Relaxed surfaces of LuAg2 (I4/mmm)

Miller indices refer to the conventional cell with roughly a = 3.6 Å, c = 9.0 Å. A slab's termination, or an adsorbate's site, needn't be the most stable one. Unless it was free, the lattice is the bulk crystal's, which may come from another functional.

A (110) slab (12 Ag and 6 Lu atoms), relaxed in PBEsol:
18
Lattice="5.0943 0 0 -2.5471 4.5073 0 0 0 27.9757" pbc="T T F"
Lu 0 0 7.563
Ag 2.547 1.512 7.705
Ag 0 2.995 7.705
Lu 2.547 0 10.174
Ag 0 1.501 10.164
Ag 2.547 3.007 10.164
Lu 0 0 12.719
Ag 2.547 1.534 12.711
Ag 0 2.974 12.711
Lu 2.547 0 15.256
Ag 0 1.534 15.265
Ag 2.547 2.974 15.265
Lu 0 0 17.802
Ag 2.547 1.501 17.812
Ag 0 3.007 17.812
Ag 0 1.512 20.271
Ag 2.547 2.995 20.271
Lu 2.547 0 20.412

A (103) slab (14 Ag and 7 Lu atoms), relaxed in PBEsol:
21
Lattice="3.6022 0 0 -1.8011 7.0364 0 0 0 29.1235" pbc="T T F"
Lu 1.801 4.196 7.629
Ag 0 1.758 7.687
Ag 0 6.578 7.74
Ag 1.801 6.136 9.937
Lu 1.801 1.5 9.963
Ag 0 3.867 9.964
Ag 1.801 3.404 12.237
Ag 0 1.089 12.286
Lu 0 5.764 12.257
Ag 1.801 0.64 14.541
Lu 0 3.008 14.562
Ag 1.801 5.377 14.582
Ag 0 4.928 16.837
Lu 0 0.253 16.866
Ag 1.801 2.613 16.887
Ag 0 2.15 19.16
Lu 1.801 4.517 19.161
Ag 0 6.917 19.187
Ag 0 4.259 21.436
Ag 1.801 6.476 21.384
Lu 1.801 1.82 21.494

A (112) slab (14 Ag and 7 Lu atoms), relaxed in PBEsol:
21
Lattice="5.0943 0 0 0 5.1773 0 0 0 30.0484" pbc="T T F"
Ag 0 2.478 7.875
Lu 2.547 3.969 8.368
Ag 0 0.015 9.145
Ag 2.547 1.379 9.731
Lu 0 2.649 10.629
Ag 2.547 4.031 11.284
Ag 0 0.069 12.084
Lu 2.547 1.424 12.798
Ag 0 2.737 13.581
Ag 2.547 4.012 14.265
Lu 0 0.165 15.024
Ag 2.547 1.495 15.783
Ag 0 2.769 16.468
Lu 2.547 4.082 17.251
Ag 0 0.26 17.964
Ag 2.547 1.476 18.764
Lu 0 2.857 19.419
Ag 2.547 4.128 20.318
Ag 0 0.314 20.903
Lu 2.547 1.537 21.68
Ag 0 3.028 22.173

A (001) slab (6 Ag and 3 Lu atoms), relaxed in PBEsol:
9
Lattice="3.6022 0 0 0 3.6022 0 0 0 27.31" pbc="T T F"
Ag 0 0 7.605
Lu 1.801 1.801 9.108
Ag 0 0 10.693
Ag 1.801 1.801 12.098
Lu 0 0 13.655
Ag 1.801 1.801 15.212
Ag 0 0 16.617
Lu 1.801 1.801 18.202
Ag 0 0 19.705

A (101) slab (10 Ag and 5 Lu atoms), relaxed in PBEsol with the first 7 atoms held:
15
Lattice="3.6022 0 0 -1.8011 4.8539 0 0 0 30.8595" pbc="T T F"
Ag 0 1.43 12.071
Ag 0 4.268 13.204
Lu 1.801 2.181 14.31
Ag 0 0.094 15.416
Ag 0 2.931 16.549
Lu 1.801 0.844 17.655
Ag 1.801 3.611 18.761
Lu 1.801 4.84 7.696
Ag 0 2.765 8.695
Ag 1.801 0.766 9.856
Lu 1.801 3.517 10.97
Ag 0 1.598 19.89
Lu 0 4.341 20.995
Ag 1.801 2.285 22.153
Ag 0 0.235 23.102

A (323) slab (22 Ag and 11 Lu atoms), relaxed in PBEsol:
33
Lattice="7.2633 0 0 2.5624 8.4936 0 0 0 24.7363" pbc="T T F"
Ag 2.819 0.68 7.75
Lu 3.589 3.556 7.712
Ag 4.422 6.472 7.86
Lu 7.236 7.006 8.522
Ag 6.288 4.213 8.628
Ag 5.399 1.408 8.673
Lu 0.875 2.025 9.444
Ag 1.734 4.863 9.471
Ag 2.588 7.698 9.579
Ag 3.585 2.673 10.528
Lu 4.447 5.517 10.497
Ag 5.325 8.349 10.453
Lu 5.476 0.541 11.45
Ag 6.321 3.385 11.407
Ag 7.213 6.184 11.364
Ag 0.972 1.2 12.295
Lu 1.786 4.044 12.368
Ag 2.601 6.889 12.441
Ag 4.515 4.703 13.33
Lu 5.36 7.547 13.286
Ag 3.623 1.905 13.373
Lu 6.389 2.572 14.239
Ag 7.251 5.416 14.208
Ag 8.073 8.232 14.284
Ag 0.985 0.39 15.157
Ag 1.839 3.226 15.265
Lu 2.698 6.064 15.292
Ag 4.549 3.875 16.108
Ag 5.438 6.681 16.063
Lu 3.601 1.083 16.214
Ag 6.414 1.617 16.876
Lu 7.247 4.533 17.024
Ag 8.018 7.408 16.987

A (321) slab (44 Ag and 22 Lu atoms), relaxed in PBEsol:
66
Lattice="5.1773 0 0 -2.177 22.753 0 0 0 26.1629" pbc="T T F"
Lu 5.077 0.176 7.708
Ag 2.51 1.536 8.115
Ag 1.717 12.679 8.146
Ag 0.009 2.973 8.414
Ag -0.903 14.037 8.422
Lu 2.628 4.409 8.613
Lu 1.662 15.603 8.64
Ag -0.916 16.965 9.045
Ag 0.048 5.798 9.071
Ag 1.712 18.46 9.316
Ag 2.688 7.256 9.399
Lu 0.131 8.696 9.516
Lu -0.863 19.905 9.491
Ag 1.732 21.344 9.81
Ag 2.733 10.152 9.89
Ag 1.375 0.016 10.21
Ag 0.186 11.565 10.202
Lu 3.955 1.542 10.613
Lu 2.837 12.983 10.695
Ag 1.403 2.964 10.95
Ag 0.262 14.434 11.015
Ag 3.998 4.423 11.297
Ag 2.892 15.879 11.358
Lu 1.422 5.875 11.618
Lu 0.332 17.303 11.626
Ag 4.045 7.322 11.903
Ag 2.923 18.754 11.912
Ag 1.49 8.782 12.177
Ag 0.373 20.221 12.172
Lu 4.086 10.226 12.514
Lu 2.982 21.622 12.524
Ag 2.558 0.309 12.871
Ag 1.493 11.629 12.913
Ag 0.089 1.789 13.25
Ag -0.976 13.109 13.292
Lu 2.673 3.192 13.649
Lu 1.601 14.549 13.639
Ag 0.093 4.636 13.986
Ag -0.968 15.95 13.99
Ag 2.715 6.096 14.259
Ag 1.66 17.416 14.251
Lu 0.16 7.543 14.545
Lu -0.927 18.868 14.537
Ag 1.691 20.292 14.804
Ag 2.762 8.994 14.866
Ag -0.857 21.737 15.147
Ag 0.18 10.454 15.213
Lu 3.922 0.434 15.468
Lu 2.805 11.876 15.55
Ag 1.397 1.853 15.96
Ag 0.208 13.402 15.953
Ag 4.027 3.266 16.273
Ag 2.85 14.827 16.353
Lu 1.452 4.722 16.647
Lu 0.268 16.266 16.672
Ag 4.071 6.162 16.763
Ag 2.871 17.711 16.847
Ag 1.534 7.62 17.092
Ag 0.321 19.206 17.118
Lu 4.131 9.009 17.55
Lu 2.92 20.568 17.523
Ag 1.574 10.445 17.749
Ag 0.309 22.134 17.741
Ag 5.043 0.738 18.017
Ag -0.928 11.882 18.048
Lu 1.682 13.241 18.455

A (111) slab (20 Ag and 10 Lu atoms), relaxed in PBEsol:
30
Lattice="5.0943 0 0 -2.5471 9.3676 0 0 0 27.101" pbc="T T F"
Ag 0 2.837 7.9
Lu 2.547 4.365 8.081
Ag 0 5.771 8.53
Ag 2.547 7.19 8.919
Lu 0 8.687 9.19
Ag 0 0.714 9.683
Ag 2.547 2.171 9.999
Lu 0 3.635 10.541
Ag 2.547 5.09 10.915
Ag 0 6.539 11.299
Lu 2.547 7.988 11.702
Ag 2.547 0.087 12.072
Ag 0 1.47 12.546
Lu 2.547 2.932 12.941
Ag 0 4.43 13.375
Ag 2.547 5.813 13.726
Lu 0 7.31 14.16
Ag 2.547 8.772 14.555
Ag 2.547 0.787 15.029
Lu 0 2.254 15.399
Ag 2.547 3.703 15.802
Ag 0 5.152 16.186
Lu 2.547 6.607 16.56
Ag 0 8.071 17.102
Ag 0 0.16 17.418
Lu 2.547 1.555 17.911
Ag 0 3.053 18.182
Ag 2.547 4.471 18.571
Lu 0 5.877 19.02
Ag 2.547 7.405 19.201

A (109) slab (22 Ag and 11 Lu atoms), relaxed in PBEsol:
33
Lattice="3.6022 0 0 -1.8011 16.8248 0 0 0 26.8689" pbc="T T F"
Ag 0 0.536 7.721
Lu 1.801 2.749 8.63
Ag 1.801 14.015 8.625
Ag 1.801 10.887 9.349
Ag 0 4.958 9.557
Lu 0 16.162 9.677
Ag 1.801 7.085 10.322
Ag 0 1.519 10.648
Lu 0 12.797 10.626
Lu 0 9.352 11.254
Ag 1.801 3.694 11.437
Ag 1.801 14.912 11.709
Lu 0 5.939 12.322
Ag 1.801 0.206 12.537
Ag 1.801 11.467 12.576
Ag 1.801 8.121 13.324
Lu 0 2.415 13.434
Ag 0 13.534 13.545
Ag 1.801 4.624 14.332
Ag 0 10.188 14.293
Lu 1.801 15.716 14.547
Ag 0 6.743 15.16
Ag 1.801 1.136 15.432
Lu 1.801 12.302 15.615
Ag 0 3.311 16.221
Lu 1.801 8.858 16.243
Ag 0 14.57 16.547
Lu 1.801 5.493 17.192
Ag 1.801 16.696 17.311
Ag 0 10.768 17.52
Lu 1.801 2.081 18.239
Ag 0 7.64 18.244
Ag 0 4.294 19.148

A (213) slab (20 Ag and 10 Lu atoms), relaxed in PBEsol:
30
Lattice="5.1773 0 0 1.2531 7.9567 0 0 0 28.0419" pbc="T T F"
Lu 5.175 4.933 7.689
Ag 1.35 2.282 7.778
Ag 3.715 7.569 7.818
Lu 3.945 1.844 9.032
Ag 2.601 4.532 8.981
Ag 1.268 7.144 9.049
Ag 1.347 1.412 10.488
Ag 5.266 4.066 10.48
Lu 3.9 6.703 10.485
Ag 4.009 1.002 11.874
Lu 2.683 3.655 11.894
Ag 1.32 6.301 11.894
Lu 1.421 0.591 13.308
Ag 5.27 3.246 13.292
Ag 3.996 5.88 13.341
Ag 4.017 0.196 14.701
Ag 2.743 2.831 14.75
Lu 1.414 5.486 14.734
Lu 5.33 2.422 16.148
Ag 2.768 7.732 16.148
Ag 4.004 5.075 16.168
Ag 2.747 2.01 17.562
Ag 1.489 4.665 17.554
Lu 5.366 7.33 17.557
Lu 4.068 4.233 19.01
Ag 2.82 6.89 18.993
Ag 5.412 1.545 19.061
Ag 5.551 6.465 20.224
Ag 1.486 3.794 20.264
Lu 2.838 1.144 20.353

A (323) slab (44 Ag and 22 Lu atoms), relaxed in PBEsol:
66
Lattice="8.8717 0 0 -4.1956 13.9075 0 0 0 25.6844" pbc="T T F"
Lu 0.225 11.491 7.745
Ag -2.737 11.398 7.792
Ag 3.262 11.522 7.863
Lu 6.702 2.098 8.618
Lu 4.621 9.023 8.571
Ag 1.657 9.108 8.645
Ag 3.731 2.033 8.692
Ag -1.261 9.113 8.687
Ag 0.837 2.222 8.779
Lu 0.13 6.64 9.413
Lu -2.021 13.612 9.514
Ag 0.983 13.646 9.512
Ag 3.07 6.737 9.589
Ag 6.062 6.688 9.593
Ag 3.908 13.649 9.556
Lu 4.487 4.29 10.372
Ag 7.47 4.275 10.355
Ag 1.544 4.304 10.466
Lu 2.373 11.245 10.514
Ag 5.332 11.222 10.507
Ag -0.593 11.237 10.581
Ag 5.877 1.844 11.416
Lu -0.016 1.881 11.431
Ag 2.958 1.885 11.418
Ag 0.862 8.807 11.385
Ag 3.819 8.821 11.43
Lu -2.09 8.816 11.456
Ag -0.656 6.368 12.27
Lu 2.302 6.405 12.344
Ag -2.784 13.332 12.345
Ag 5.27 6.424 12.358
Lu 0.182 13.37 12.427
Ag 3.14 13.408 12.438
Ag 3.73 3.961 13.246
Ag 0.782 4.036 13.34
Lu 6.688 3.998 13.257
Ag 1.6 10.944 13.326
Lu 4.568 10.963 13.341
Ag -1.345 11 13.415
Lu 0.088 8.552 14.228
Lu 2.21 1.579 14.253
Ag 5.189 1.616 14.268
Ag 8.108 1.576 14.267
Ag 3.051 8.547 14.254
Ag 6.008 8.561 14.3
Ag -1.409 6.131 15.103
Ag 1.538 6.147 15.178
Lu 4.497 6.124 15.17
Ag -3.546 13.064 15.218
Ag -0.6 13.093 15.33
Lu 2.383 13.078 15.312
Ag 2.962 3.719 16.129
Ag 3.8 10.632 16.095
Ag 0.808 10.681 16.091
Ag 5.887 3.723 16.172
Lu 0.019 3.757 16.171
Lu -2.131 10.728 16.271
Ag 1.357 1.239 16.905
Ag 7.335 1.428 16.992
Ag -0.741 8.255 16.997
Ag 5.213 8.26 17.039
Lu 4.363 1.363 17.066
Lu 2.249 8.345 17.113
Ag 3.608 5.846 17.822
Lu 6.645 5.877 17.94
Ag 0.735 5.97 17.892

A (321) slab (22 Ag and 11 Lu atoms), relaxed in PBEsol with the first 11 atoms held:
33
Lattice="5.1773 0 0 -1.0885 11.3765 0 0 0 25.8346" pbc="T T F"
Ag 4.001 4.485 11.264
Lu 1.418 5.913 11.592
Ag 4.012 7.342 11.92
Ag 1.495 8.807 12.257
Lu 4.089 10.236 12.585
Ag 2.594 0.288 12.913
Ag 0.077 1.753 13.25
Lu 2.671 3.182 13.578
Ag 0.088 4.611 13.906
Ag 2.748 6.076 14.243
Lu 0.165 7.504 14.571
Lu 5.082 0.125 7.733
Ag 2.524 1.474 8.112
Ag 0.034 2.916 8.387
Lu 2.662 4.36 8.57
Ag 0.106 5.737 9.015
Ag 2.764 7.195 9.333
Lu 0.208 8.618 9.56
Ag 2.793 10.034 9.894
Ag 1.344 0.094 10.279
Lu 3.937 1.575 10.623
Ag 1.375 3.014 10.932
Ag 2.779 8.951 14.877
Ag 0.222 10.395 15.217
Lu 3.905 0.474 15.545
Ag 1.362 1.919 15.916
Ag 3.988 3.345 16.206
Lu 1.419 4.771 16.606
Ag 4.026 6.217 16.812
Ag 1.498 7.676 17.133
Lu 4.101 9.061 17.553
Ag 1.54 10.563 17.793
Ag 0.068 0.564 18.018
